Relaxed crystal structures

DyNiOsSi2 (I-4m2), relaxed in r2SCAN:
{"group": "I-4m2", "cell": {"a": 3.957, "c": 9.977}, "sites": [["Dy", "2a", 0, 0, 0], ["Ni", "2c", 0, 0.5, 0.25], ["Os", "2d", 0, 0.5, 0.75], ["Si", "4e", 0, 0, 0.3768]]}

DyNi2B2 (I4/mmm), relaxed in r2SCAN:
{"group": "I4/mmm", "cell": {"a": 3.522, "c": 9.354}, "sites": [["Dy", "2a", 0, 0, 0], ["Ni", "4d", 0, 0.5, 0.25], ["B", "4e", 0, 0, 0.3645]]}

DyFeNiSi2 (I-4m2), relaxed in r2SCAN:
{"group": "I-4m2", "cell": {"a": 3.962, "c": 9.54}, "sites": [["Dy", "2a", 0, 0, 0], ["Ni", "2c", 0, 0.5, 0.25], ["Fe", "2d", 0, 0.5, 0.75], ["Si", "4e", 0, 0, 0.3708]]}

DyFeNiSi2 (I-4m2), no spin, relaxed in r2SCAN:
{"group": "I-4m2", "cell": {"a": 3.863, "c": 9.757}, "sites": [["Dy", "2a", 0, 0, 0], ["Ni", "2c", 0, 0.5, 0.25], ["Fe", "2d", 0, 0.5, 0.75], ["Si", "4e", 0, 0, 0.3725]]}

DyFeNiSi2 (I-4m2), relaxed in PBEsol:
{"group": "I-4m2", "cell": {"a": 3.843, "c": 9.715}, "sites": [["Dy", "2a", 0, 0, 0], ["Ni", "2c", 0, 0.5, 0.25], ["Fe", "2d", 0, 0.5, 0.75], ["Si", "4e", 0, 0, 0.3731]]}

Dy2NiCu2Si5 (P4mm), relaxed in r2SCAN:
{"group": "P4mm", "cell": {"a": 4.02, "c": 9.65}, "sites": [["Dy", "1a", 0, 0, 0], ["Dy", "1b", 0.5, 0.5, 0.4986], ["Cu", "2c", 0.5, 0, 0.2597], ["Ni", "1a", 0, 0, 0.6405], ["Si", "1b", 0.5, 0.5, 0.1326], ["Si", "1a", 0, 0, 0.4003], ["Si", "2c", 0.5, 0, 0.7466], ["Si", "1b", 0.5, 0.5, 0.8946]]}

Dy2NiCu2Ge5 (P4mm), relaxed in r2SCAN:
{"group": "P4mm", "cell": {"a": 4.145, "c": 10.05}, "sites": [["Dy", "1a", 0, 0, 0], ["Dy", "1b", 0.5, 0.5, 0.4884], ["Cu", "2c", 0.5, 0, 0.2611], ["Ni", "1a", 0, 0, 0.6326], ["Ge", "1b", 0.5, 0.5, 0.1387], ["Ge", "1a", 0, 0, 0.3987], ["Ge", "2c", 0.5, 0, 0.7363], ["Ge", "1b", 0.5, 0.5, 0.8994]]}

DyNi2BeSi (I4mm), relaxed in r2SCAN:
{"group": "I4mm", "cell": {"a": 3.852, "c": 9.399}, "sites": [["Dy", "2a", 0, 0, 0], ["Ni", "4b", 0, 0.5, 0.2432], ["Si", "2a", 0, 0, 0.3703], ["Be", "2a", 0, 0, 0.6258]]}

DyNi2BeSi (P4/nmm), relaxed in r2SCAN:
{"group": "P4/nmm", "origin": 2, "cell": {"a": 3.957, "c": 8.873}, "sites": [["Dy", "2c", 0.25, 0.25, 0.2538], ["Ni", "2a", 0.75, 0.25, 0], ["Si", "2c", 0.25, 0.25, 0.8618], ["Be", "2b", 0.75, 0.25, 0.5], ["Ni", "2c", 0.25, 0.25, 0.5991]]}

DyNiOsSi2 (P4/nmm), relaxed in r2SCAN:
{"group": "P4/nmm", "origin": 2, "cell": {"a": 4.069, "c": 9.519}, "sites": [["Dy", "2c", 0.25, 0.25, 0.2428], ["Ni", "2a", 0.75, 0.25, 0], ["Os", "2b", 0.75, 0.25, 0.5], ["Si", "2c", 0.25, 0.25, 0.8864], ["Si", "2c", 0.25, 0.25, 0.6291]]}

DyNiPt3Al5 (P3m1), relaxed in r2SCAN:
{"group": "P3m1", "cell": {"a": 4.092, "c": 11.99}, "sites": [["Dy", "1a", 0, 0, 0], ["Pt", "1b", "1/3", "2/3", 0.1497], ["Al", "1c", "2/3", "1/3", 0.2182], ["Al", "1b", "1/3", "2/3", 0.3572], ["Pt", "1c", "2/3", "1/3", 0.4331], ["Al", "1a", 0, 0, 0.5142], ["Ni", "1b", "1/3", "2/3", 0.571], ["Al", "1c", "2/3", "1/3", 0.6468], ["Al", "1b", "1/3", "2/3", 0.7784], ["Pt", "1c", "2/3", "1/3", 0.8528]]}

DyNiPt3Al5 (Cm), relaxed in r2SCAN:
{"group": "Cm", "cell": {"a": 5.303, "b": 8.732, "c": 6.806, "beta": 90.23}, "sites": [["Dy", "2a", 0, 0, 0], ["Ni", "2a", 0.4876, 0, 0.7193], ["Pt", "2a", 0.9859, 0, 0.5749], ["Pt", "4b", 0.4917, 0.1653, 0.0658], ["Al", "2a", 0.3718, 0, 0.3705], ["Al", "4b", 0.2387, 0.25, 0.7414], ["Al", "4b", 0.3003, 0.3154, 0.3418]]}
